Relaxed structures from a DFT study of interstitial H in amorphous InGaZnO4 (cooled at 3 K/ps)

They can include metastable forms and reference structures, such as a clean host or a free molecule. Learned potentials proposed many of the starting structures, and made any amorphous part.

A periodic cell (24 Ga, 24 In, 96 O and 24 Zn atoms), relaxed in r2SCAN:
168
Lattice="12.8775 0 0 0 12.8775 0 0 0 12.8775" pbc="T T T"
O 5.318 4.422 0.345
O 5.44 1.521 0.426
O 10.709 10.802 0.53
O 8.412 8.967 0.587
O 10.018 1.151 0.661
O 11.142 7.261 0.655
O 1.255 10.193 0.769
Zn 11.773 0.634 0.952
In 3.303 4.804 0.993
Zn 9.204 12.197 0.965
O 5.928 8.548 1.124
In 3.408 11.22 1.142
Ga 7.648 7.308 1.22
Zn 10.301 8.955 1.164
O 9.721 4.528 1.274
Zn 12.439 10.822 1.407
O 0.643 1.347 1.487
In 2.218 8.27 1.461
O 5.538 11.624 1.477
O 3.577 6.718 1.721
Ga 6.061 0.514 1.812
In 8.809 2.553 1.764
O 1.449 4.272 1.822
In 7.041 10.227 1.825
Ga 10.514 6.056 1.885
O 7.822 0.682 2.226
Zn 6.092 4.71 2.161
O 9.227 7.323 2.476
O 6.685 6.478 2.593
O 8.762 11.081 2.565
Ga 0.941 2.74 2.671
O 0.765 7.527 2.661
O 3.575 9.425 2.662
O 11.869 12.375 2.737
O 7.133 3.305 2.778
O 11.594 9.5 2.783
O 2.543 12.037 2.806
Zn 0.639 5.636 2.941
In 5.001 7.781 2.912
O 4.255 4.261 3.039
Zn 0.877 12.831 3.108
O 11.596 5.481 3.232
O 5.182 1.058 3.344
Ga 4.188 2.527 3.58
O 2.38 2.135 3.729
O 9.801 2.641 3.739
Ga 12.85 8.653 3.814
O 6.68 9.06 3.802
In 10.511 10.958 3.774
O 12.418 2.739 3.886
Zn 8.09 12.639 3.875
Zn 11.12 1.168 4.108
Ga 10.865 4.155 4.29
In 8.464 7.885 4.273
In 2.955 10.741 4.326
Zn 3.517 5.331 4.588
O 1.626 5.512 4.622
O 6.53 11.771 4.621
In 7.87 3.356 4.664
O 1.081 9.908 4.651
O 9.814 12.671 4.749
O 4.669 6.954 4.839
O 9.198 4.971 4.85
O 0.801 0.333 5.045
O 9.453 9.583 5.008
Ga 6.183 10.121 5.271
In 5.598 0.523 5.478
Ga 2.372 1.305 5.454
O 4.34 2.277 5.506
O 12.497 7.859 5.464
O 7.58 1.493 5.606
O 6.3 4.529 5.633
O 3.46 12.619 5.577
O 4.351 9.956 5.693
Ga 0.999 6.667 5.838
Zn 12.738 2.655 5.944
O 11.639 4.234 5.992
Ga 6.032 6.324 5.982
O 7.743 7.107 6.029
O 11.791 10.634 6.226
O 11.346 1.274 6.323
Zn 3.908 8.176 6.486
Ga 0.524 9.401 6.462
Ga 5.013 3.605 6.615
O 3.707 4.858 6.566
Zn 8.9 5.483 6.628
O 2.02 8.03 6.633
Ga 10.002 10.227 6.646
In 9.31 0.854 6.678
In 12.624 12.523 6.686
O 1.585 2.395 6.782
O 6.932 9.903 6.943
O 1.459 11.009 7.229
Zn 2.12 4.244 7.445
O 0.682 5.708 7.415
O 5.424 7.343 7.404
In 3.467 11.747 7.5
O 9.461 11.805 7.507
O 5.622 12.642 7.495
Ga 11.806 5.103 7.593
Zn 7.722 8.289 7.714
O 10.269 6.048 7.917
O 9.586 8.983 7.893
O 5.787 2.759 8.009
O 9.059 2.469 8.122
O 7.723 5.016 8.144
Ga 6.235 11.015 8.238
O 0.061 8.829 8.321
O 0.206 0.205 8.725
O 3.256 0.535 8.743
Zn 1.344 7.293 8.668
Ga 7.413 3.312 8.803
O 4.527 10.448 8.785
O 11.958 3.776 8.889
Zn 1.72 1.628 9.029
In 0.559 10.887 9.13
In 5.266 1.087 9.246
Ga 10.262 3.217 9.308
O 2.292 3.649 9.3
Ga 8.97 6.092 9.348
O 3.123 6.969 9.309
In 5.196 6.814 9.382
In 11.035 8.784 9.389
Ga 9.314 11.394 9.361
O 7.447 11.574 9.444
O 7.515 7.369 9.472
O 11.441 10.945 9.509
O 7.067 2.086 10.218
O 9.172 4.47 10.224
O 5.317 4.852 10.212
O 0.552 6.27 10.233
O 9.89 0.01 10.259
In 11.869 0.731 10.424
Ga 3.707 3.955 10.492
O 10.119 7.208 10.508
In 0.522 4.146 10.63
O 9.459 9.954 10.605
O 1.913 10.509 10.567
Zn 3.845 10.879 10.599
O 0.746 1.996 10.868
O 4.361 2.279 10.939
O 10.559 2.377 10.933
O 5.089 12.451 10.865
Zn 2.598 6.684 11.133
In 8.26 8.393 11.303
O 12.296 9.065 11.327
O 6.458 9.536 11.281
Zn 6.805 11.426 11.306
In 8.694 1.201 11.486
O 4.747 7.199 11.502
Zn 11.099 10.798 11.547
In 12.098 6.903 11.736
O 2.631 4.745 11.824
Ga 1.161 9.496 11.892
O 11.922 4.798 11.995
Zn 5.982 5.729 11.968
Ga 4.339 0.783 12.062
Zn 6.234 2.927 12.144
In 9.949 4.141 12.148
O 12.47 12.576 12.153
Ga 5.175 8.773 12.319
Zn 1.224 0.853 12.446
O 7.67 6.553 12.41
O 1.6 7.753 12.398
O 3.768 9.931 12.392
O 7.86 12.438 12.468
O 8.145 2.943 12.603
O 2.883 12.856 12.731

A periodic cell (24 Ga, 1 H, 24 In, 96 O and 24 Zn atoms, net moment 1 μB), relaxed in r2SCAN:
169
Lattice="12.8775 0 0 0 12.8775 0 0 0 12.8775" pbc="T T T"
O 5.482 1.563 0.312
O 5.279 4.469 0.441
O 10.699 10.746 0.531
O 9.991 1.15 0.608
O 8.41 8.982 0.626
O 11.167 7.256 0.657
O 1.266 10.15 0.731
Zn 11.739 0.614 0.911
Zn 9.211 12.178 0.95
In 3.262 4.791 0.989
O 5.899 8.52 1.06
In 3.432 11.196 1.075
O 9.778 4.519 1.239
Ga 7.647 7.321 1.241
Zn 10.306 8.929 1.196
In 2.205 8.242 1.432
Zn 12.442 10.759 1.385
O 5.54 11.646 1.398
O 0.606 1.337 1.462
Ga 6.056 0.554 1.726
In 8.803 2.57 1.726
O 3.557 6.704 1.728
O 1.413 4.269 1.843
In 7.014 10.235 1.789
Ga 10.528 6.052 1.881
O 7.809 0.704 2.19
Zn 6.05 4.719 2.224
O 9.233 7.307 2.486
O 6.69 6.495 2.621
O 0.716 7.517 2.602
O 3.582 9.417 2.613
O 8.74 11.092 2.555
O 11.827 12.33 2.633
Ga 0.913 2.715 2.66
O 2.536 12.001 2.729
O 7.155 3.336 2.769
O 11.598 9.485 2.812
In 4.991 7.782 2.887
Zn 0.604 5.631 2.968
Zn 0.842 12.758 2.95
O 4.214 4.256 3.066
O 5.164 1.059 3.263
O 11.559 5.494 3.269
Ga 4.163 2.513 3.577
O 2.36 2.09 3.692
O 9.806 2.662 3.706
Ga 12.858 8.619 3.818
O 6.673 9.063 3.764
In 10.503 10.973 3.754
Zn 8.093 12.657 3.84
O 12.429 2.741 3.912
Zn 11.126 1.198 4.135
Ga 10.852 4.159 4.335
In 8.449 7.892 4.277
In 2.963 10.721 4.262
Zn 3.476 5.344 4.562
O 1.605 5.621 4.629
O 6.524 11.758 4.567
In 7.865 3.326 4.658
O 1.153 9.806 4.667
O 9.82 12.691 4.733
O 4.636 6.987 4.835
O 0.729 0.15 4.875
O 9.199 4.887 5.011
O 9.44 9.593 5.002
Ga 6.181 10.118 5.238
Ga 2.274 1.13 5.321
In 5.589 0.502 5.417
O 4.37 2.237 5.465
O 12.514 7.891 5.507
O 3.461 12.552 5.485
O 7.569 1.466 5.588
O 6.283 4.52 5.617
O 4.348 9.94 5.676
Ga 1.006 6.704 5.905
Zn 12.814 2.736 5.967
O 11.772 4.325 5.963
Ga 5.978 6.318 5.963
O 7.705 7.098 6.024
O 11.781 10.699 6.182
O 11.319 1.36 6.31
O 3.676 4.839 6.488
Zn 3.941 8.195 6.539
Ga 0.476 9.479 6.456
Ga 4.972 3.576 6.568
Ga 10.005 10.262 6.628
In 12.62 12.618 6.643
In 9.294 0.89 6.692
O 1.512 2.028 6.734
Zn 8.69 5.414 6.747
O 2.051 8.003 6.838
O 6.934 9.882 6.906
O 1.43 11.048 7.198
In 3.475 11.683 7.421
O 5.607 12.614 7.443
O 0.65 5.83 7.519
O 5.399 7.259 7.458
O 9.453 11.828 7.5
Ga 11.795 5.108 7.599
Zn 7.78 8.309 7.682
Zn 2.428 4.826 7.917
O 10.188 5.973 7.905
O 9.628 9.007 7.884
O 8.957 2.607 8.063
O 5.633 2.796 8.061
O 7.384 5.06 8.227
Ga 6.231 10.992 8.204
O 12.87 8.944 8.3
O 0.159 0.262 8.702
Zn 1.73 1.623 8.75
Zn 1.192 7.436 8.711
O 4.529 10.405 8.732
O 3.202 0.378 8.751
Ga 7.263 3.324 8.9
O 11.904 3.797 8.895
In 0.566 11.023 9.121
In 5.187 1.04 9.203
Ga 10.189 3.252 9.276
O 2.157 3.487 9.288
O 3.632 5.643 9.343
In 5.703 6.273 9.277
In 11.039 8.902 9.433
Ga 9.3 11.446 9.366
O 7.432 11.525 9.425
Ga 9.149 6.206 9.451
O 7.667 7.392 9.472
O 11.453 11.038 9.564
H 2.476 7.911 9.716
O 9.835 0.133 10.139
O 7.039 1.96 10.172
O 9.127 4.538 10.2
O 0.68 6.271 10.211
In 11.829 0.774 10.419
Ga 3.747 3.998 10.409
O 5.726 4.504 10.548
O 1.931 10.537 10.511
Zn 3.848 10.906 10.532
In 0.537 4.058 10.637
O 10.258 7.268 10.552
O 9.482 10.001 10.62
O 4.231 2.24 10.819
O 10.503 2.436 10.91
O 5.07 12.439 10.853
O 0.628 1.978 10.984
Zn 2.739 6.619 10.98
O 4.778 7.152 11.311
O 12.376 9.074 11.307
O 6.467 9.548 11.291
Zn 6.771 11.45 11.289
In 8.272 8.47 11.352
In 8.656 1.215 11.488
Zn 11.189 10.841 11.579
O 2.651 4.732 11.806
In 12.221 6.953 11.772
Ga 1.268 9.478 11.841
O 11.944 4.866 11.906
Ga 4.312 0.823 12.012
Zn 6.222 3.045 12.019
In 9.951 4.17 12.111
Zn 5.984 5.779 12.112
O 12.424 12.528 12.121
Ga 5.152 8.714 12.223
O 1.676 7.706 12.321
O 3.737 9.874 12.32
Zn 1.212 0.824 12.432
O 7.703 6.598 12.418
O 7.892 12.403 12.436
O 8.133 2.987 12.567
O 2.887 12.858 12.717

A periodic cell (24 Ga, 1 H, 24 In, 96 O and 24 Zn atoms, net moment 1 μB), relaxed in HSE06:
169
Lattice="12.8775 0 0 0 12.8775 0 0 0 12.8775" pbc="T T T"
O 5.493 1.568 0.301
O 5.26 4.482 0.46
O 10.688 10.742 0.529
O 9.994 1.155 0.607
O 8.393 8.985 0.635
O 11.157 7.243 0.651
O 1.261 10.155 0.739
Zn 11.74 0.605 0.91
Zn 9.191 12.192 0.933
In 3.255 4.797 1.01
O 5.879 8.548 1.068
In 3.433 11.213 1.078
O 9.797 4.511 1.202
Ga 7.628 7.333 1.242
Zn 10.296 8.919 1.174
Zn 12.429 10.747 1.384
O 5.537 11.656 1.413
O 0.606 1.345 1.467
In 2.187 8.248 1.452
Ga 6.055 0.565 1.72
In 8.812 2.574 1.707
O 3.532 6.707 1.743
In 6.998 10.239 1.787
O 1.419 4.274 1.869
Ga 10.511 6.046 1.876
O 7.804 0.722 2.185
Zn 6.037 4.715 2.239
O 9.208 7.288 2.496
O 8.715 11.103 2.54
O 6.655 6.507 2.594
O 0.7 7.537 2.617
O 3.571 9.409 2.615
O 11.832 12.323 2.625
Ga 0.917 2.717 2.664
O 2.535 11.978 2.735
O 7.196 3.367 2.757
O 11.584 9.491 2.822
In 4.976 7.784 2.88
Zn 0.589 5.646 2.983
Zn 0.85 12.768 2.952
O 4.206 4.24 3.081
O 5.181 1.076 3.264
O 11.539 5.476 3.258
Ga 4.153 2.501 3.589
O 2.357 2.073 3.7
O 9.818 2.654 3.68
In 10.476 10.986 3.71
Ga 12.848 8.639 3.832
O 6.68 9.074 3.761
Zn 8.078 12.667 3.831
O 12.436 2.731 3.91
Zn 11.124 1.191 4.128
Ga 10.854 4.142 4.335
In 8.46 7.948 4.272
In 2.96 10.706 4.261
In 7.873 3.306 4.643
Zn 3.472 5.346 4.572
O 1.607 5.658 4.631
O 6.524 11.766 4.589
O 1.151 9.814 4.678
O 9.812 12.68 4.718
O 4.651 6.981 4.823
O 0.727 0.131 4.878
O 9.21 4.819 5.049
O 9.468 9.616 5
Ga 6.17 10.121 5.234
Ga 2.268 1.105 5.32
In 5.589 0.501 5.426
O 4.376 2.224 5.468
O 12.521 7.91 5.517
O 3.462 12.538 5.493
O 7.58 1.465 5.59
O 6.291 4.513 5.608
O 4.348 9.918 5.648
Ga 6 6.315 5.929
Ga 1.012 6.726 5.915
Zn 12.809 2.717 5.955
O 11.79 4.319 5.954
O 7.725 7.097 5.991
O 11.801 10.719 6.229
O 11.316 1.336 6.297
O 3.669 4.81 6.487
Zn 3.958 8.183 6.541
Ga 0.479 9.496 6.465
Ga 4.98 3.572 6.555
Ga 10.028 10.281 6.63
In 9.304 0.871 6.668
O 1.488 1.973 6.737
In 12.642 12.629 6.656
Zn 8.697 5.419 6.752
O 2.061 8.008 6.846
O 6.907 9.869 6.906
O 1.436 11.053 7.224
O 5.42 7.216 7.446
In 3.462 11.708 7.433
O 5.601 12.622 7.445
O 0.649 5.836 7.516
O 9.451 11.835 7.505
Ga 11.804 5.103 7.584
Zn 7.791 8.307 7.673
Zn 2.447 4.85 7.941
O 10.198 5.964 7.902
O 9.635 9.015 7.869
O 5.651 2.772 8.031
O 8.995 2.575 8.06
O 7.389 5.01 8.228
Ga 6.218 10.998 8.192
O 12.859 8.954 8.301
O 0.142 0.243 8.72
O 3.205 0.396 8.75
Zn 1.163 7.448 8.695
O 4.514 10.427 8.719
Zn 1.722 1.626 8.763
Ga 7.302 3.255 8.831
O 11.92 3.806 8.887
In 0.546 11.008 9.126
In 5.178 1.052 9.2
In 5.732 6.201 9.244
Ga 10.213 3.259 9.267
O 2.154 3.499 9.3
O 3.657 5.639 9.357
In 11.027 8.905 9.427
Ga 9.295 11.439 9.37
O 7.431 11.505 9.41
Ga 9.19 6.209 9.463
O 7.685 7.361 9.462
O 11.44 11.016 9.567
H 2.451 7.96 9.734
O 7.054 1.946 10.138
O 9.85 0.089 10.199
O 9.182 4.545 10.202
O 0.751 6.311 10.231
In 11.834 0.766 10.435
Ga 3.748 4.008 10.431
O 10.303 7.268 10.537
O 1.911 10.524 10.506
Zn 3.829 10.921 10.525
In 0.562 4.053 10.646
O 5.705 4.519 10.592
O 9.461 9.972 10.608
O 4.235 2.243 10.804
O 5.06 12.453 10.839
O 10.511 2.419 10.887
O 0.624 1.977 10.983
Zn 2.757 6.605 11.045
O 4.736 7.179 11.344
In 8.232 8.474 11.348
O 12.375 9.072 11.314
O 6.451 9.555 11.302
Zn 6.758 11.461 11.269
In 8.646 1.213 11.474
Zn 11.169 10.835 11.576
O 2.645 4.698 11.835
In 12.228 6.962 11.772
O 11.971 4.879 11.869
Ga 1.258 9.485 11.856
Ga 4.322 0.838 12.003
Zn 6.235 3.074 12.031
In 9.998 4.138 12.096
Zn 5.936 5.812 12.129
O 12.429 12.53 12.125
Ga 5.13 8.736 12.235
O 3.735 9.914 12.323
Zn 1.216 0.828 12.439
O 7.664 6.638 12.414
O 1.668 7.725 12.354
O 7.875 12.416 12.422
O 8.154 2.978 12.545
O 2.903 0.005 12.729

A periodic cell (24 Ga, 1 H, 24 In, 96 O and 24 Zn atoms, charge +1), relaxed in r2SCAN:
169
Lattice="12.8775 0 0 0 12.8775 0 0 0 12.8775" pbc="T T T"
O 5.289 4.431 0.349
O 5.398 1.492 0.473
O 10.685 10.749 0.493
O 9.987 1.148 0.616
O 8.402 8.935 0.554
O 11.141 7.25 0.701
O 1.232 10.157 0.729
Zn 11.745 0.646 0.912
In 3.284 4.784 1.033
Zn 9.205 12.183 0.951
O 5.909 8.535 1.058
In 3.416 11.183 1.104
Ga 7.629 7.285 1.187
Zn 10.282 8.937 1.176
O 9.661 4.535 1.27
Zn 12.417 10.796 1.347
In 2.21 8.252 1.43
O 0.619 1.363 1.457
O 5.528 11.602 1.491
O 3.586 6.715 1.682
Ga 6.046 0.488 1.847
In 8.802 2.539 1.766
O 1.43 4.269 1.846
In 7.055 10.222 1.757
Ga 10.489 6.032 1.907
O 7.817 0.674 2.211
Zn 6.08 4.697 2.173
O 9.213 7.322 2.468
O 8.773 11.063 2.54
O 6.674 6.469 2.557
O 3.561 9.41 2.635
O 11.827 12.354 2.63
Ga 0.931 2.724 2.674
O 0.785 7.512 2.668
O 2.547 12.037 2.737
O 7.126 3.293 2.779
O 11.634 9.496 2.806
In 5.008 7.785 2.859
Zn 0.844 12.774 2.949
Zn 0.627 5.627 2.971
O 4.239 4.258 3.066
O 11.586 5.468 3.239
O 5.171 1.054 3.367
Ga 4.176 2.523 3.617
O 2.368 2.115 3.725
O 9.828 2.618 3.715
O 6.702 9.072 3.744
In 10.526 10.968 3.745
Ga 0.027 8.655 3.818
O 12.448 2.75 3.929
Zn 8.142 12.666 3.86
Zn 11.176 1.169 4.137
Ga 10.898 4.122 4.304
In 8.471 7.921 4.258
In 2.973 10.78 4.279
Zn 3.516 5.329 4.622
O 6.585 11.821 4.602
In 7.882 3.33 4.657
O 1.632 5.55 4.651
O 1.181 9.827 4.719
O 9.855 12.671 4.747
O 4.747 6.917 4.788
O 0.75 0.154 4.874
O 9.239 4.899 4.894
O 9.45 9.617 4.999
Ga 6.27 10.167 5.204
Ga 2.282 1.157 5.354
In 5.606 0.534 5.479
O 4.322 2.263 5.521
O 12.577 7.915 5.522
O 3.457 12.572 5.547
O 7.594 1.485 5.608
O 6.294 4.467 5.627
O 4.433 10.008 5.575
Ga 0.988 6.653 5.888
Zn 12.814 2.751 6.004
O 11.774 4.341 5.972
Ga 6.08 6.253 5.972
O 7.768 7.082 5.996
Zn 4.166 8.248 6.227
O 11.768 10.735 6.217
O 11.35 1.356 6.303
Ga 0.392 9.55 6.453
Ga 4.983 3.572 6.631
O 3.758 4.91 6.613
Zn 8.908 5.464 6.638
Ga 9.981 10.279 6.635
In 9.331 0.871 6.658
O 2.311 7.867 6.673
In 12.681 12.66 6.677
O 1.457 1.953 6.81
O 6.938 9.896 6.909
O 1.43 11.054 7.236
O 5.464 7.323 7.373
O 0.643 5.872 7.535
In 3.45 11.787 7.511
O 9.435 11.834 7.517
O 5.594 12.631 7.479
Ga 11.812 5.105 7.625
H 2.587 7.521 7.566
Zn 7.736 8.28 7.676
O 9.598 8.977 7.84
O 10.26 6.029 7.937
O 5.768 2.744 8.027
Zn 2.492 5.051 8.027
O 9.073 2.482 8.097
O 7.693 5.002 8.133
Ga 6.214 10.997 8.204
O 0.051 8.882 8.272
O 4.504 10.428 8.743
O 0.159 0.218 8.759
O 3.253 0.502 8.836
Ga 7.416 3.279 8.782
Zn 1.722 1.676 8.852
O 11.959 3.78 8.912
Zn 0.973 7.35 8.938
O 2.972 6.752 9.087
In 0.536 10.971 9.148
In 5.289 1.056 9.26
Ga 10.251 3.226 9.304
O 2.301 3.652 9.33
Ga 8.937 6.073 9.344
In 5.206 6.776 9.319
O 7.502 7.36 9.438
In 10.968 8.813 9.4
Ga 9.268 11.413 9.357
O 7.407 11.584 9.422
O 11.417 10.924 9.501
O 7.095 2.028 10.176
O 9.135 4.456 10.218
O 5.252 4.854 10.199
In 11.855 0.757 10.447
O 0.548 6.197 10.371
O 9.9 12.807 10.37
O 10.092 7.194 10.507
O 1.905 10.423 10.506
Ga 3.699 3.882 10.564
O 9.407 9.942 10.567
Zn 3.818 10.892 10.564
In 0.484 4.071 10.712
O 0.744 1.985 10.881
O 10.519 2.365 10.916
O 5.09 12.421 10.872
O 4.426 2.26 10.99
Zn 2.604 6.62 11.116
O 6.428 9.503 11.223
In 8.226 8.378 11.28
O 12.28 8.992 11.273
Zn 6.79 11.391 11.292
O 4.649 7.215 11.363
In 8.653 1.171 11.495
Zn 11.037 10.848 11.514
In 12 6.871 11.766
O 2.619 4.714 11.855
Zn 5.908 5.729 11.942
Ga 1.135 9.459 11.858
O 11.855 4.766 12.017
Ga 4.342 0.738 12.079
In 9.882 4.116 12.149
O 12.465 12.554 12.146
Zn 6.194 2.904 12.22
Ga 5.14 8.755 12.26
O 3.756 9.925 12.347
Zn 1.225 0.833 12.431
O 7.598 6.545 12.366
O 1.645 7.744 12.357
O 7.828 12.39 12.479
O 8.098 2.92 12.604
O 2.866 12.809 12.691

A periodic cell (24 Ga, 1 H, 24 In, 96 O and 24 Zn atoms, charge +1), relaxed in HSE06:
169
Lattice="12.8775 0 0 0 12.8775 0 0 0 12.8775" pbc="T T T"
O 5.276 4.484 0.398
O 5.343 1.476 0.532
O 10.676 10.745 0.485
O 9.986 1.17 0.618
O 8.393 8.933 0.564
O 11.117 7.218 0.681
O 1.223 10.151 0.718
Zn 11.742 0.659 0.925
Zn 9.181 12.213 0.937
In 3.27 4.81 1.058
O 5.896 8.546 1.056
Zn 10.287 8.921 1.144
In 3.412 11.192 1.096
O 9.649 4.512 1.225
Ga 7.617 7.294 1.19
Zn 12.409 10.795 1.331
In 2.197 8.258 1.442
O 0.622 1.381 1.469
O 5.525 11.593 1.523
O 3.562 6.72 1.73
In 7.049 10.216 1.749
In 8.798 2.536 1.756
Ga 6.029 0.471 1.881
O 1.435 4.282 1.874
Ga 10.46 6.007 1.889
O 7.8 0.688 2.212
Zn 6.059 4.725 2.239
O 9.197 7.297 2.475
O 8.75 11.082 2.522
O 6.655 6.502 2.56
O 3.55 9.412 2.624
O 11.834 12.356 2.624
Ga 0.936 2.736 2.684
O 0.76 7.539 2.665
O 2.542 12.015 2.733
O 7.149 3.32 2.769
O 11.632 9.509 2.81
In 4.997 7.806 2.858
Zn 0.604 5.653 2.982
Zn 0.853 12.793 2.955
O 4.228 4.246 3.087
O 11.562 5.433 3.209
O 5.183 1.066 3.4
Ga 4.165 2.517 3.639
O 2.365 2.103 3.736
O 9.832 2.605 3.695
O 6.719 9.091 3.736
In 10.501 10.977 3.697
Ga 0.025 8.679 3.829
O 12.452 2.741 3.93
Zn 8.13 12.671 3.856
Zn 11.174 1.158 4.129
In 8.48 7.958 4.248
Ga 10.898 4.103 4.301
In 2.973 10.777 4.276
In 7.885 3.316 4.647
Zn 3.506 5.347 4.628
O 6.59 11.835 4.634
O 1.627 5.596 4.65
O 1.193 9.829 4.736
O 9.849 12.654 4.733
O 4.759 6.923 4.781
O 0.763 0.137 4.884
O 9.242 4.851 4.908
O 9.482 9.627 4.991
Ga 6.263 10.173 5.197
Ga 2.283 1.142 5.363
In 5.611 0.542 5.497
O 4.32 2.258 5.535
O 12.588 7.933 5.529
O 4.437 9.981 5.527
O 7.604 1.49 5.614
O 6.297 4.471 5.621
O 3.459 12.563 5.563
Ga 0.997 6.678 5.905
Zn 12.806 2.729 5.995
O 11.78 4.33 5.966
Ga 6.097 6.26 5.951
O 7.781 7.089 5.97
Zn 4.172 8.239 6.229
O 11.358 1.322 6.282
O 11.794 10.747 6.257
Ga 0.403 9.558 6.469
In 9.346 0.859 6.634
Ga 4.981 3.584 6.622
O 3.74 4.897 6.606
Zn 8.92 5.471 6.63
Ga 10.013 10.291 6.629
O 2.32 7.871 6.694
In 12.703 12.661 6.69
O 1.445 1.921 6.818
O 6.909 9.886 6.906
O 1.44 11.065 7.264
O 5.465 7.293 7.37
O 0.642 5.875 7.535
In 3.438 11.831 7.535
O 9.449 11.843 7.516
O 5.591 12.644 7.483
Ga 11.818 5.102 7.61
H 2.592 7.53 7.585
Zn 7.761 8.289 7.667
O 9.616 8.997 7.834
O 10.27 6.022 7.933
O 9.129 2.491 8.033
O 5.764 2.759 8.015
Zn 2.501 5.057 8.042
O 7.723 4.974 8.128
Ga 6.2 11.004 8.191
O 0.058 8.877 8.277
Ga 7.451 3.232 8.705
O 4.488 10.462 8.736
O 0.145 0.2 8.776
O 3.276 0.538 8.854
Zn 1.72 1.678 8.866
O 11.971 3.787 8.903
Zn 0.966 7.336 8.955
O 2.972 6.758 9.09
In 0.522 10.951 9.152
In 5.317 1.072 9.258
Ga 10.265 3.232 9.276
Ga 8.938 6.053 9.335
In 5.201 6.776 9.313
Ga 9.265 11.394 9.342
O 2.32 3.659 9.355
O 7.512 7.347 9.422
In 10.966 8.813 9.41
O 7.412 11.559 9.4
O 11.416 10.898 9.505
O 7.179 1.923 10.029
O 9.171 4.448 10.214
O 5.238 4.884 10.209
O 0.558 6.187 10.405
In 11.863 0.749 10.459
O 10.087 7.186 10.491
O 9.391 9.914 10.549
O 1.877 10.438 10.525
O 9.927 12.711 10.458
Ga 3.718 3.881 10.585
Zn 3.796 10.916 10.563
In 0.489 4.071 10.7
O 0.737 1.995 10.877
O 10.491 2.317 10.861
O 5.094 12.44 10.862
O 4.509 2.289 11.024
Zn 2.617 6.611 11.126
O 6.447 9.5 11.23
O 4.661 7.244 11.345
In 8.215 8.361 11.271
O 12.284 8.928 11.258
Zn 6.784 11.39 11.267
In 8.621 1.148 11.444
Zn 10.947 10.916 11.501
In 11.939 6.832 11.735
O 2.647 4.71 11.88
Zn 5.89 5.75 11.944
Ga 1.113 9.439 11.855
O 11.838 4.731 11.983
Ga 4.355 0.746 12.072
In 9.887 4.048 12.129
O 12.467 12.586 12.166
Ga 5.144 8.774 12.254
O 3.796 9.976 12.34
Zn 1.228 0.843 12.444
Zn 6.158 2.932 12.408
O 7.58 6.566 12.371
O 1.722 7.773 12.362
O 7.805 12.403 12.465
O 8.074 2.878 12.57
O 2.877 12.825 12.684
